Relaxed structures from a DFT study of the hcp Ru(0001) / 12.3 N atoms per nm² / hcp Ru(0001) junction

They can include metastable forms and reference structures, such as a clean host or a free molecule. Learned potentials proposed many of the starting structures, and made any amorphous part.

The stack (N7Ru90), relaxed in r2SCAN under constraints:
97
Lattice="8.113 0 0 -4.0565 7.0261 0 0 0 34" pbc="T T F"
Ru 0 1.561 6.5
Ru 2.704 1.561 6.5
Ru 5.409 1.561 6.5
Ru -1.352 3.903 6.5
Ru 1.352 3.903 6.5
Ru 4.057 3.903 6.5
Ru -2.704 6.245 6.5
Ru 0 6.245 6.5
Ru 2.704 6.245 6.5
Ru 0 0 8.631
Ru 2.704 0 8.631
Ru 5.409 0 8.631
Ru -1.352 2.342 8.631
Ru 1.352 2.342 8.631
Ru 4.057 2.342 8.631
Ru -2.704 4.684 8.631
Ru 0 4.684 8.631
Ru 2.704 4.684 8.631
Ru 0 1.571 10.737
Ru 2.7 1.563 10.742
Ru 5.412 1.563 10.742
Ru -1.343 3.896 10.736
Ru 1.342 3.896 10.735
Ru 0 6.24 10.744
Ru 4.056 3.895 10.776
Ru -2.698 6.249 10.776
Ru 2.697 6.249 10.776
Ru 0 0.016 12.869
Ru 2.739 0.02 12.895
Ru 5.373 0.02 12.894
Ru 1.383 2.325 12.916
Ru 4.056 2.3 12.892
Ru 6.731 2.325 12.915
Ru -2.69 4.675 12.869
Ru 0 4.717 12.916
Ru 2.689 4.674 12.868
Ru -0.001 1.595 14.958
Ru -1.323 3.884 14.958
Ru 1.32 3.884 14.958
Ru 4.056 3.967 14.968
Ru -2.761 6.212 14.971
Ru 2.76 6.211 14.968
Ru 2.664 1.582 15.156
Ru 5.448 1.582 15.153
Ru 0 6.198 15.153
N 4.054 5.462 16.287
N 4.058 2.531 16.361
N -1.514 6.929 16.366
N 1.517 6.93 16.363
N -0.008 1.48 16.932
N -1.428 3.941 16.932
N 1.413 3.941 16.932
Ru 1.408 0.732 18.075
Ru 6.687 0.731 18.072
Ru -0.008 3.12 18.096
Ru 2.768 3.088 18.073
Ru 5.327 3.086 18.072
Ru -1.368 5.541 18.075
Ru 1.352 5.542 18.073
Ru 4.045 0.778 18.219
Ru 4.049 5.462 18.192
Ru -0.008 1.567 20.234
Ru 2.682 1.567 20.217
Ru 5.415 1.567 20.217
Ru -1.353 3.896 20.234
Ru 1.337 3.897 20.233
Ru 4.049 3.892 20.224
Ru -2.704 6.247 20.224
Ru -0.008 6.226 20.217
Ru 2.688 6.248 20.222
Ru 1.344 0.775 22.376
Ru 4.048 0.778 22.361
Ru 6.752 0.775 22.376
Ru -0.008 3.12 22.378
Ru 2.699 3.122 22.376
Ru 5.397 3.122 22.376
Ru -1.363 5.465 22.376
Ru 1.347 5.465 22.376
Ru 4.048 5.463 22.406
Ru -0.008 1.559 24.493
Ru 2.696 1.559 24.493
Ru 5.4 1.559 24.493
Ru -1.361 3.901 24.493
Ru 1.344 3.901 24.493
Ru 4.048 3.901 24.493
Ru -2.713 6.243 24.493
Ru -0.008 6.243 24.493
Ru 2.696 6.243 24.493
Ru 1.344 0.778 26.624
Ru 4.048 0.778 26.624
Ru 6.752 0.778 26.624
Ru -0.008 3.12 26.624
Ru 2.696 3.12 26.624
Ru 5.4 3.12 26.624
Ru -1.361 5.462 26.624
Ru 1.344 5.462 26.624
Ru 4.048 5.462 26.624

The stack (N7Ru90), relaxed in r2SCAN under constraints:
97
Lattice="8.113 0 0 -4.0565 7.0261 0 0 0 34" pbc="T T F"
Ru 0 1.561 6.5
Ru 2.704 1.561 6.5
Ru 5.409 1.561 6.5
Ru -1.352 3.903 6.5
Ru 1.352 3.903 6.5
Ru 4.057 3.903 6.5
Ru -2.704 6.245 6.5
Ru 0 6.245 6.5
Ru 2.704 6.245 6.5
Ru 0 0 8.631
Ru 2.704 0 8.631
Ru 5.409 0 8.631
Ru -1.352 2.342 8.631
Ru 1.352 2.342 8.631
Ru 4.057 2.342 8.631
Ru -2.704 4.684 8.631
Ru 0 4.684 8.631
Ru 2.704 4.684 8.631
Ru -0.003 1.56 10.744
Ru 5.406 1.56 10.741
Ru -1.355 3.903 10.744
Ru 4.056 3.903 10.737
Ru -2.704 6.246 10.735
Ru 2.704 6.246 10.737
Ru 2.709 1.561 10.752
Ru 1.355 3.905 10.757
Ru 0.001 6.25 10.752
Ru 5.406 0 12.908
Ru -1.352 2.341 12.87
Ru 1.35 2.341 12.887
Ru 4.055 2.339 12.908
Ru -2.703 4.686 12.883
Ru -0.002 4.682 12.887
Ru 2.7 4.681 12.867
Ru -4.053 7.025 12.883
Ru -1.354 7.025 12.877
Ru -0.025 1.549 15.044
Ru 5.365 1.536 15.026
Ru -1.376 3.888 15.044
Ru 1.358 3.906 15.039
Ru 4.046 3.865 15.045
Ru 2.666 6.256 15.044
Ru 2.753 1.58 15.052
Ru -2.708 6.243 15.052
Ru 0.041 6.278 15.052
N 2.779 0.042 16.43
N 1.392 2.32 16.43
N 6.629 2.266 16.429
N 5.366 4.643 16.429
N 0.001 4.728 16.43
N 2.719 4.692 16.43
N 3.999 7.009 16.429
Ru -0.024 1.548 17.815
Ru 5.366 1.536 17.833
Ru 2.754 1.58 17.807
Ru -1.375 3.888 17.815
Ru 1.359 3.906 17.82
Ru 4.047 3.865 17.814
Ru -2.707 6.244 17.807
Ru 0.041 6.278 17.807
Ru 2.667 6.256 17.814
Ru 5.407 0 19.951
Ru -1.351 2.341 19.989
Ru 1.35 2.341 19.972
Ru 4.056 2.339 19.951
Ru -2.702 4.686 19.976
Ru -0.001 4.682 19.972
Ru 2.701 4.681 19.992
Ru -4.053 7.025 19.976
Ru -1.353 7.025 19.982
Ru -0.002 1.56 22.115
Ru 2.71 1.561 22.107
Ru 5.407 1.56 22.118
Ru -1.355 3.903 22.115
Ru 1.356 3.905 22.102
Ru 4.057 3.903 22.122
Ru -2.703 6.246 22.124
Ru 2.704 6.246 22.122
Ru 0.002 6.25 22.107
Ru 0.001 0 24.228
Ru 2.705 0 24.228
Ru 5.409 0 24.228
Ru -1.351 2.342 24.228
Ru 1.353 2.342 24.228
Ru 4.057 2.342 24.228
Ru -2.704 4.684 24.228
Ru 0.001 4.684 24.228
Ru 2.705 4.684 24.228
Ru 0.001 1.561 26.359
Ru 2.705 1.561 26.359
Ru 5.409 1.561 26.359
Ru -1.351 3.903 26.359
Ru 1.353 3.903 26.359
Ru 4.057 3.903 26.359
Ru -2.704 6.245 26.359
Ru 0.001 6.245 26.359
Ru 2.705 6.245 26.359

The stack (N7Ru90), relaxed in r2SCAN under constraints:
97
Lattice="8.113 0 0 -4.0565 7.0261 0 0 0 34" pbc="T T F"
Ru 0 1.561 6.5
Ru 2.704 1.561 6.5
Ru 5.409 1.561 6.5
Ru -1.352 3.903 6.5
Ru 1.352 3.903 6.5
Ru 4.057 3.903 6.5
Ru -2.704 6.245 6.5
Ru 0 6.245 6.5
Ru 2.704 6.245 6.5
Ru 0 0 8.631
Ru 2.704 0 8.631
Ru 5.409 0 8.631
Ru -1.352 2.342 8.631
Ru 1.352 2.342 8.631
Ru 4.057 2.342 8.631
Ru -2.704 4.684 8.631
Ru 0 4.684 8.631
Ru 2.704 4.684 8.631
Ru 0 1.563 10.729
Ru 2.701 1.564 10.747
Ru 5.412 1.564 10.747
Ru -1.351 3.902 10.729
Ru 1.35 3.902 10.729
Ru 0 6.241 10.748
Ru 4.056 3.907 10.752
Ru -2.708 6.244 10.752
Ru 2.707 6.244 10.751
Ru 0 0.008 12.907
Ru 2.713 0.004 12.878
Ru 5.4 0.004 12.878
Ru 1.359 2.337 12.881
Ru 4.056 2.331 12.877
Ru 6.753 2.337 12.881
Ru -2.697 4.679 12.907
Ru 0 4.691 12.881
Ru 2.696 4.679 12.907
Ru 4.056 3.972 15.028
Ru -2.764 6.21 15.029
Ru 2.763 6.21 15.029
Ru 0 1.541 15.056
Ru 2.692 1.567 15.065
Ru 5.42 1.567 15.065
Ru -1.369 3.913 15.055
Ru 1.368 3.913 15.056
Ru 0 6.23 15.065
N 4.056 2.424 16.348
N -1.336 2.351 16.358
N 1.335 2.351 16.358
N -0.001 4.662 16.359
N -1.423 6.984 16.351
N 1.422 6.984 16.352
N 4.057 5.463 16.624
Ru 0.001 1.575 17.872
Ru 2.696 1.562 17.892
Ru 5.418 1.562 17.892
Ru -1.336 3.889 17.869
Ru 1.337 3.889 17.87
Ru 4.057 3.859 17.876
Ru 0.001 6.233 17.891
Ru -2.67 6.26 17.877
Ru 2.671 6.26 17.877
Ru 1.349 0.763 20.004
Ru 4.057 0.776 20.033
Ru 6.765 0.763 20.004
Ru 0 3.118 20.007
Ru 2.713 3.128 20.004
Ru 5.4 3.128 20.004
Ru -1.364 5.463 20.004
Ru 1.365 5.463 20.004
Ru 4.057 5.46 20.062
Ru 2.698 1.561 22.147
Ru 5.416 1.561 22.147
Ru 0 6.233 22.147
Ru 0 1.561 22.16
Ru -1.348 3.897 22.16
Ru 1.348 3.897 22.16
Ru 4.057 3.9 22.168
Ru -2.705 6.24 22.168
Ru 2.706 6.24 22.168
Ru 1.352 0.776 24.275
Ru 4.057 0.776 24.275
Ru 6.761 0.776 24.275
Ru 0 3.118 24.275
Ru 2.705 3.118 24.275
Ru 5.409 3.118 24.275
Ru -1.352 5.46 24.275
Ru 1.352 5.46 24.275
Ru 4.057 5.46 24.275
Ru 0 1.557 26.406
Ru 2.705 1.557 26.406
Ru 5.409 1.557 26.406
Ru -1.352 3.899 26.406
Ru 1.352 3.899 26.406
Ru 4.057 3.899 26.406
Ru -2.704 6.241 26.406
Ru 0 6.241 26.406
Ru 2.705 6.241 26.406

The stack (N7Ru89), relaxed in r2SCAN under constraints:
96
Lattice="8.113 0 0 -4.0565 7.0261 0 0 0 34" pbc="T T F"
Ru 0 1.561 6.5
Ru 2.704 1.561 6.5
Ru 5.409 1.561 6.5
Ru -1.352 3.903 6.5
Ru 1.352 3.903 6.5
Ru 4.057 3.903 6.5
Ru -2.704 6.245 6.5
Ru 0 6.245 6.5
Ru 2.704 6.245 6.5
Ru 0 0 8.631
Ru 2.704 0 8.631
Ru 5.409 0 8.631
Ru -1.352 2.342 8.631
Ru 1.352 2.342 8.631
Ru 4.057 2.342 8.631
Ru -2.704 4.684 8.631
Ru 0 4.684 8.631
Ru 2.704 4.684 8.631
Ru -0.003 1.559 10.75
Ru 5.408 1.559 10.738
Ru -1.353 3.903 10.736
Ru 4.057 3.901 10.742
Ru -2.703 6.248 10.734
Ru -0.001 6.248 10.735
Ru 2.706 1.559 10.752
Ru 1.352 3.905 10.755
Ru 2.703 6.249 10.755
Ru 0.005 0.002 12.877
Ru 2.702 0.017 12.896
Ru 5.407 0 12.907
Ru 1.361 2.339 12.892
Ru 4.046 2.333 12.882
Ru 6.76 2.34 12.903
Ru 0.002 4.683 12.864
Ru 2.705 4.678 12.888
Ru 5.405 4.687 12.882
Ru 5.457 1.539 15.019
Ru -0.046 1.586 15.035
Ru -1.344 3.864 15.034
Ru 1.342 3.906 15.025
Ru 4.08 3.884 15.03
Ru -2.692 6.244 15.039
Ru 0.031 6.254 15.039
Ru 2.668 6.275 15.04
Ru 2.723 1.557 15.191
N 8.053 0.046 16.427
N 1.304 2.329 16.388
N 4.179 2.258 16.374
N -2.657 4.639 16.402
N -0.027 4.691 16.4
N 2.701 4.72 16.45
N -1.289 7.017 16.394
Ru 5.419 1.527 17.773
Ru -0.032 1.588 17.756
Ru -1.35 3.864 17.79
Ru 1.357 3.899 17.785
Ru 4.054 3.876 17.781
Ru -2.694 6.263 17.763
Ru 0.033 6.285 17.775
Ru 2.658 6.289 17.776
Ru 0.008 0.007 19.918
Ru 2.696 0.036 19.908
Ru 5.393 0.011 19.887
Ru 1.379 2.322 19.906
Ru 4.019 2.323 19.919
Ru 6.752 2.337 19.891
Ru -0.01 4.683 19.928
Ru 2.704 4.675 19.908
Ru 5.406 4.686 19.91
Ru -0.009 1.562 22.034
Ru 2.699 1.56 22.028
Ru 5.401 1.561 22.045
Ru 1.345 3.905 22.027
Ru 4.052 3.903 22.043
Ru 2.697 6.251 22.036
Ru -1.36 3.901 22.055
Ru -2.709 6.248 22.055
Ru -0.008 6.248 22.053
Ru 2.698 0 24.16
Ru 5.403 0 24.16
Ru 8.107 0 24.16
Ru 1.346 2.342 24.16
Ru 4.05 2.342 24.16
Ru 6.755 2.342 24.16
Ru -0.006 4.684 24.16
Ru 2.698 4.684 24.16
Ru 5.403 4.684 24.16
Ru -0.006 1.562 26.291
Ru 2.698 1.562 26.291
Ru 5.403 1.562 26.291
Ru -1.358 3.904 26.291
Ru 1.346 3.904 26.291
Ru 4.05 3.904 26.291
Ru -2.71 6.246 26.291
Ru -0.006 6.246 26.291
Ru 2.698 6.246 26.291

One of the parted halves (N3Ru45), relaxed in r2SCAN with the first 18 atoms held:
48
Lattice="8.113 0 0 -4.0565 7.0261 0 0 0 34" pbc="T T F"
Ru 0 1.561 6.5
Ru 2.704 1.561 6.5
Ru 5.409 1.561 6.5
Ru -1.352 3.903 6.5
Ru 1.352 3.903 6.5
Ru 4.057 3.903 6.5
Ru -2.704 6.245 6.5
Ru 0 6.245 6.5
Ru 2.704 6.245 6.5
Ru 0 0 8.631
Ru 2.704 0 8.631
Ru 5.409 0 8.631
Ru -1.352 2.342 8.631
Ru 1.352 2.342 8.631
Ru 4.057 2.342 8.631
Ru -2.704 4.684 8.631
Ru 0 4.684 8.631
Ru 2.704 4.684 8.631
Ru 0.002 1.561 10.743
Ru 2.704 1.564 10.742
Ru 5.407 1.56 10.743
Ru -1.352 3.906 10.742
Ru 1.35 3.903 10.743
Ru 4.059 3.903 10.743
Ru -2.706 6.245 10.743
Ru 0.002 6.245 10.743
Ru 2.704 6.248 10.742
Ru 5.409 0 12.936
Ru 8.112 -0.001 12.935
Ru -1.352 2.341 12.871
Ru 1.353 2.342 12.936
Ru 4.056 2.342 12.935
Ru -2.703 4.684 12.936
Ru 0 4.684 12.936
Ru 2.704 4.683 12.871
Ru -1.352 7.025 12.871
Ru 0.022 1.549 15.011
Ru 5.387 1.549 15.011
Ru 2.704 1.588 15.01
Ru -1.352 3.93 15.01
Ru 1.331 3.891 15.011
Ru 4.079 3.891 15.011
Ru -2.727 6.233 15.011
Ru 0.022 6.233 15.011
Ru 2.704 6.272 15.01
N 2.704 0.003 16.063
N -1.352 2.346 16.063
N 2.705 4.687 16.063

One of the parted halves (N4Ru45), relaxed in r2SCAN with the first 18 atoms held:
49
Lattice="8.113 0 0 -4.0565 7.0261 0 0 0 34" pbc="T T F"
Ru -0.001 1.556 24.517
Ru 2.704 1.556 24.517
Ru 5.408 1.556 24.517
Ru -1.353 3.898 24.517
Ru 1.352 3.898 24.517
Ru 4.056 3.898 24.517
Ru -2.705 6.24 24.517
Ru -0.001 6.24 24.517
Ru 2.704 6.24 24.517
Ru 1.352 2.337 26.648
Ru 4.056 2.337 26.648
Ru 6.76 2.337 26.648
Ru -0.001 4.679 26.648
Ru 2.704 4.679 26.648
Ru 5.408 4.679 26.648
Ru -1.353 7.021 26.648
Ru 1.352 7.021 26.648
Ru 4.056 7.021 26.648
N 5.433 1.691 17.043
N 1.455 3.809 17.042
N -2.836 6.194 17.043
N 0 6.24 16.986
Ru 5.422 0.02 18.068
Ru 8.063 0.012 18.142
Ru 1.36 2.287 18.141
Ru -1.313 2.369 18.142
Ru 4.046 2.377 18.144
Ru 0.012 4.652 18.068
Ru 2.742 4.667 18.144
Ru 5.378 4.651 18.145
Ru -1.383 7.02 18.067
Ru 2.707 1.54 20.205
Ru -0.001 1.556 20.246
Ru -1.343 3.91 20.206
Ru 4.057 3.898 20.244
Ru -0.001 6.24 20.236
Ru 2.687 6.244 20.205
Ru 5.414 1.563 20.269
Ru 1.353 3.89 20.269
Ru -2.714 6.242 20.27
Ru -1.351 2.345 22.405
Ru 1.358 2.332 22.405
Ru 4.052 2.336 22.414
Ru -0.001 4.679 22.397
Ru 2.705 4.682 22.415
Ru 5.41 4.676 22.416
Ru -1.351 7.021 22.397
Ru 1.351 7.02 22.398
Ru 4.048 7.018 22.405

One of the parted halves (N4Ru45), relaxed in r2SCAN with the first 18 atoms held:
49
Lattice="8.113 0 0 -4.0565 7.0261 0 0 0 34" pbc="T T F"
Ru 0 1.561 6.5
Ru 2.704 1.561 6.5
Ru 5.409 1.561 6.5
Ru -1.352 3.903 6.5
Ru 1.352 3.903 6.5
Ru 4.057 3.903 6.5
Ru -2.704 6.245 6.5
Ru 0 6.245 6.5
Ru 2.704 6.245 6.5
Ru 0 0 8.631
Ru 2.704 0 8.631
Ru 5.409 0 8.631
Ru -1.352 2.342 8.631
Ru 1.352 2.342 8.631
Ru 4.057 2.342 8.631
Ru -2.704 4.684 8.631
Ru 0 4.684 8.631
Ru 2.704 4.684 8.631
Ru 0.004 1.562 10.733
Ru 2.698 1.566 10.743
Ru 5.407 1.553 10.743
Ru -1.351 3.905 10.75
Ru 4.065 3.907 10.742
Ru -2.705 6.242 10.733
Ru 2.703 6.248 10.732
Ru 1.351 3.903 10.751
Ru 0.001 6.245 10.75
Ru 0 0 12.903
Ru 2.704 0.007 12.879
Ru 4.057 2.342 12.901
Ru 6.756 2.335 12.878
Ru 1.35 2.357 12.942
Ru -2.687 4.68 12.942
Ru 0.001 4.684 12.912
Ru 2.714 4.682 12.878
Ru 1.343 7.014 12.941
Ru 0.011 1.521 15.003
Ru 5.37 1.53 15.006
Ru 2.697 1.61 15.006
Ru 4.107 3.886 15.005
Ru -2.741 6.258 15.003
Ru 2.735 6.273 15.003
Ru -1.365 3.877 15.078
Ru 1.384 3.903 15.079
Ru -0.012 6.272 15.08
N 2.604 0.088 16.105
N 6.738 2.208 16.104
N 2.836 4.729 16.104
N 0.001 4.684 16.16

One of the parted halves (N3Ru45), relaxed in r2SCAN with the first 18 atoms held:
48
Lattice="8.113 0 0 -4.0565 7.0261 0 0 0 34" pbc="T T F"
Ru -0.001 1.556 24.517
Ru 2.704 1.556 24.517
Ru 5.408 1.556 24.517
Ru -1.353 3.898 24.517
Ru 1.352 3.898 24.517
Ru 4.056 3.898 24.517
Ru -2.705 6.24 24.517
Ru -0.001 6.24 24.517
Ru 2.704 6.24 24.517
Ru 1.352 2.337 26.648
Ru 4.056 2.337 26.648
Ru 6.76 2.337 26.648
Ru -0.001 4.679 26.648
Ru 2.704 4.679 26.648
Ru 5.408 4.679 26.648
Ru -1.353 7.021 26.648
Ru 1.352 7.021 26.648
Ru 4.056 7.021 26.648
N 5.408 1.553 17.086
N 1.352 3.896 17.085
N -2.705 6.238 17.085
Ru 2.726 0.007 18.137
Ru 8.091 0.007 18.137
Ru -1.331 2.349 18.137
Ru 1.352 2.311 18.139
Ru 4.035 2.349 18.138
Ru -0.022 4.691 18.137
Ru 2.726 4.691 18.137
Ru 5.408 4.653 18.139
Ru 1.352 6.994 18.138
Ru 0 1.557 20.213
Ru 2.703 1.557 20.212
Ru -1.353 3.899 20.212
Ru 4.057 3.899 20.213
Ru 0 6.241 20.212
Ru 2.703 6.241 20.212
Ru 5.408 1.557 20.277
Ru 1.352 3.9 20.277
Ru -2.705 6.241 20.277
Ru 1.352 2.335 22.406
Ru 4.054 2.337 22.405
Ru 6.762 2.337 22.405
Ru -0.002 4.68 22.405
Ru 2.706 4.68 22.405
Ru 5.408 4.677 22.406
Ru -1.351 7.022 22.405
Ru 1.352 7.019 22.406
Ru 4.054 7.022 22.405

One of the parted halves (N5Ru45), relaxed in r2SCAN with the first 18 atoms held:
50
Lattice="8.113 0 0 -4.0565 7.0261 0 0 0 34" pbc="T T F"
Ru 0 1.561 6.5
Ru 2.704 1.561 6.5
Ru 5.409 1.561 6.5
Ru -1.352 3.903 6.5
Ru 1.352 3.903 6.5
Ru 4.057 3.903 6.5
Ru -2.704 6.245 6.5
Ru 0 6.245 6.5
Ru 2.704 6.245 6.5
Ru 0 0 8.631
Ru 2.704 0 8.631
Ru 5.409 0 8.631
Ru -1.352 2.342 8.631
Ru 1.352 2.342 8.631
Ru 4.057 2.342 8.631
Ru -2.704 4.684 8.631
Ru 0 4.684 8.631
Ru 2.704 4.684 8.631
Ru 0.007 1.564 10.749
Ru 2.704 1.563 10.739
Ru 5.407 1.56 10.74
Ru -1.36 3.909 10.732
Ru 1.351 3.893 10.733
Ru 4.058 3.903 10.74
Ru 0.009 6.249 10.732
Ru 2.698 6.25 10.75
Ru -2.706 6.237 10.75
Ru 5.421 0.019 12.944
Ru 8.112 -0.001 12.884
Ru 1.364 2.322 12.943
Ru 4.056 2.342 12.894
Ru -1.339 2.354 12.875
Ru -0.001 4.684 12.875
Ru 2.689 4.689 12.876
Ru 5.387 4.685 12.944
Ru -1.348 7.009 12.875
Ru 1.297 3.897 14.996
Ru -1.33 3.952 14.997
Ru 0.032 6.2 14.997
Ru 2.718 1.524 15.071
Ru 0.023 1.577 15.071
Ru 5.432 1.59 15.071
Ru 4.021 3.906 15.07
Ru -2.702 6.218 15.072
Ru 2.68 6.256 15.072
N -1.296 2.482 16.143
N 2.555 4.66 16.141
N -1.258 6.905 16.144
N 8.112 0 16.174
N 4.056 2.34 16.168

One of the parted halves (N2Ru45), relaxed in r2SCAN with the first 18 atoms held:
47
Lattice="8.113 0 0 -4.0565 7.0261 0 0 0 34" pbc="T T F"
Ru -0.001 1.556 24.517
Ru 2.704 1.556 24.517
Ru 5.408 1.556 24.517
Ru -1.353 3.898 24.517
Ru 1.352 3.898 24.517
Ru 4.056 3.898 24.517
Ru -2.705 6.24 24.517
Ru -0.001 6.24 24.517
Ru 2.704 6.24 24.517
Ru 1.352 2.337 26.648
Ru 4.056 2.337 26.648
Ru 6.76 2.337 26.648
Ru -0.001 4.679 26.648
Ru 2.704 4.679 26.648
Ru 5.408 4.679 26.648
Ru -1.353 7.021 26.648
Ru 1.352 7.021 26.648
Ru 4.056 7.021 26.648
N 5.408 1.55 17.118
N 1.352 3.893 17.127
Ru 1.352 2.249 18.11
Ru -1.325 2.353 18.146
Ru 4.029 2.354 18.148
Ru -0.071 4.72 18.113
Ru 2.775 4.72 18.113
Ru 1.353 6.983 18.149
Ru -2.705 4.746 18.189
Ru -3.997 6.986 18.189
Ru -1.413 6.986 18.189
Ru 0.007 1.562 20.217
Ru 2.697 1.561 20.217
Ru -1.343 3.901 20.218
Ru 4.047 3.901 20.218
Ru -2.705 6.239 20.244
Ru 0.001 6.231 20.218
Ru 2.702 6.231 20.218
Ru 5.408 1.557 20.26
Ru 1.352 3.899 20.312
Ru 1.352 2.329 22.385
Ru 4.057 2.336 22.405
Ru 6.759 2.336 22.405
Ru -0.007 4.683 22.386
Ru 2.71 4.683 22.386
Ru 5.408 4.674 22.401
Ru -1.348 7.024 22.402
Ru 1.352 7.023 22.405
Ru 4.052 7.024 22.401

One of the parted halves (N4Ru45), relaxed in r2SCAN with the first 18 atoms held:
49
Lattice="8.113 0 0 -4.0565 7.0261 0 0 0 34" pbc="T T F"
Ru 0 1.561 6.5
Ru 2.704 1.561 6.5
Ru 5.409 1.561 6.5
Ru -1.352 3.903 6.5
Ru 1.352 3.903 6.5
Ru 4.057 3.903 6.5
Ru -2.704 6.245 6.5
Ru 0 6.245 6.5
Ru 2.704 6.245 6.5
Ru 0 0 8.631
Ru 2.704 0 8.631
Ru 5.409 0 8.631
Ru -1.352 2.342 8.631
Ru 1.352 2.342 8.631
Ru 4.057 2.342 8.631
Ru -2.704 4.684 8.631
Ru 0 4.684 8.631
Ru 2.704 4.684 8.631
Ru -0.007 1.567 10.743
Ru 2.703 1.554 10.743
Ru 5.412 1.562 10.733
Ru 1.36 3.907 10.743
Ru -0.002 6.249 10.732
Ru 2.703 6.243 10.734
Ru -1.353 3.903 10.751
Ru 4.057 3.905 10.75
Ru -2.704 6.246 10.75
Ru -0.001 0.008 12.879
Ru 5.408 0 12.905
Ru 1.352 2.342 12.902
Ru 4.051 2.335 12.879
Ru -1.356 2.357 12.942
Ru -2.704 4.685 12.912
Ru 0.009 4.683 12.878
Ru 2.721 4.681 12.943
Ru -1.362 7.014 12.941
Ru 2.663 1.529 15.007
Ru 5.418 1.52 15.003
Ru -0.009 1.611 15.006
Ru 1.402 3.886 15.006
Ru 0.03 6.272 15.003
Ru 2.666 6.257 15.005
Ru -1.322 3.902 15.08
Ru 4.043 3.877 15.08
Ru -2.717 6.271 15.081
N 8.012 0.088 16.106
N 4.03 2.207 16.104
N 0.131 4.729 16.105
N -2.703 4.683 16.161

One of the parted halves (N3Ru45), relaxed in r2SCAN with the first 18 atoms held:
48
Lattice="8.113 0 0 -4.0565 7.0261 0 0 0 34" pbc="T T F"
Ru -0.001 1.556 24.517
Ru 2.704 1.556 24.517
Ru 5.408 1.556 24.517
Ru -1.353 3.898 24.517
Ru 1.352 3.898 24.517
Ru 4.056 3.898 24.517
Ru -2.705 6.24 24.517
Ru -0.001 6.24 24.517
Ru 2.704 6.24 24.517
Ru 1.352 2.337 26.648
Ru 4.056 2.337 26.648
Ru 6.76 2.337 26.648
Ru -0.001 4.679 26.648
Ru 2.704 4.679 26.648
Ru 5.408 4.679 26.648
Ru -1.353 7.021 26.648
Ru 1.352 7.021 26.648
Ru 4.056 7.021 26.648
N 5.408 1.553 17.086
N 1.352 3.895 17.084
N -2.705 6.237 17.085
Ru 2.726 0.007 18.137
Ru 8.091 0.007 18.137
Ru -1.331 2.349 18.137
Ru 1.352 2.31 18.138
Ru 4.034 2.349 18.137
Ru -0.022 4.691 18.137
Ru 2.726 4.691 18.137
Ru 5.409 4.652 18.138
Ru 1.352 6.994 18.139
Ru 0 1.556 20.213
Ru 2.703 1.556 20.212
Ru -1.353 3.898 20.213
Ru 4.057 3.899 20.213
Ru 0 6.24 20.212
Ru 2.703 6.241 20.212
Ru 5.408 1.557 20.277
Ru 1.352 3.9 20.277
Ru -2.705 6.241 20.276
Ru 1.352 2.335 22.406
Ru 4.054 2.337 22.404
Ru 6.762 2.337 22.405
Ru -0.003 4.679 22.405
Ru 2.706 4.68 22.405
Ru 5.408 4.677 22.406
Ru -1.351 7.022 22.405
Ru 1.352 7.019 22.406
Ru 4.054 7.022 22.405

One of the parted halves (N3Ru45), relaxed in r2SCAN with the first 18 atoms held:
48
Lattice="8.113 0 0 -4.0565 7.0261 0 0 0 34" pbc="T T F"
Ru 0 1.561 6.5
Ru 2.704 1.561 6.5
Ru 5.409 1.561 6.5
Ru -1.352 3.903 6.5
Ru 1.352 3.903 6.5
Ru 4.057 3.903 6.5
Ru -2.704 6.245 6.5
Ru 0 6.245 6.5
Ru 2.704 6.245 6.5
Ru 0 0 8.631
Ru 2.704 0 8.631
Ru 5.409 0 8.631
Ru -1.352 2.342 8.631
Ru 1.352 2.342 8.631
Ru 4.057 2.342 8.631
Ru -2.704 4.684 8.631
Ru 0 4.684 8.631
Ru 2.704 4.684 8.631
Ru 0 1.563 10.742
Ru 2.703 1.561 10.743
Ru 5.411 1.56 10.743
Ru -1.354 3.903 10.743
Ru 1.354 3.903 10.743
Ru 4.057 3.906 10.742
Ru -2.703 6.245 10.743
Ru 0 6.247 10.742
Ru 2.703 6.245 10.743
Ru -1.352 2.341 12.935
Ru 1.351 2.341 12.935
Ru 4.057 2.341 12.871
Ru 0 4.683 12.871
Ru 2.705 4.683 12.935
Ru 5.408 4.683 12.935
Ru -1.352 7.025 12.935
Ru 1.351 7.025 12.935
Ru 4.056 7.024 12.871
Ru 2.682 1.547 15.011
Ru 5.43 1.547 15.01
Ru -0.001 1.586 15.008
Ru -1.373 3.89 15.011
Ru 1.374 3.889 15.011
Ru 4.057 3.928 15.008
Ru -2.683 6.231 15.011
Ru 2.682 6.232 15.011
Ru 0 6.27 15.009
N -0.001 0.002 16.062
N 4.056 2.343 16.061
N 0.001 4.686 16.064

One of the parted halves (N4Ru45), relaxed in r2SCAN with the first 18 atoms held:
49
Lattice="8.113 0 0 -4.0565 7.0261 0 0 0 34" pbc="T T F"
Ru -0.001 1.556 24.517
Ru 2.704 1.556 24.517
Ru 5.408 1.556 24.517
Ru -1.353 3.898 24.517
Ru 1.352 3.898 24.517
Ru 4.056 3.898 24.517
Ru -2.705 6.24 24.517
Ru -0.001 6.24 24.517
Ru 2.704 6.24 24.517
Ru 1.352 2.337 26.648
Ru 4.056 2.337 26.648
Ru 6.76 2.337 26.648
Ru -0.001 4.679 26.648
Ru 2.704 4.679 26.648
Ru 5.408 4.679 26.648
Ru -1.353 7.021 26.648
Ru 1.352 7.021 26.648
Ru 4.056 7.021 26.648
N 2.837 1.58 17.022
N -1.407 3.764 17.024
N 1.437 4.006 17.021
N -2.847 6.263 17.025
Ru 8.015 0.025 18.128
Ru 6.739 2.238 18.128
Ru 1.391 2.363 18.073
Ru -0.013 4.683 18.069
Ru 5.369 4.657 18.066
Ru -1.356 7.011 18.069
Ru 5.435 0.012 18.204
Ru 4.125 2.333 18.154
Ru 2.734 4.743 18.154
Ru 0.022 1.57 20.205
Ru 4.063 3.903 20.211
Ru -0.032 6.223 20.196
Ru 2.704 1.546 20.251
Ru 5.411 1.543 20.258
Ru -1.364 3.891 20.272
Ru 1.341 3.906 20.253
Ru -2.717 6.237 20.27
Ru 2.692 6.25 20.258
Ru -0.002 0.004 22.396
Ru -1.346 2.332 22.396
Ru 1.354 2.338 22.412
Ru 4.053 2.339 22.414
Ru 0 4.682 22.397
Ru 2.704 4.676 22.415
Ru 5.401 4.676 22.386
Ru -1.35 7.022 22.397
Ru 1.342 7.017 22.418
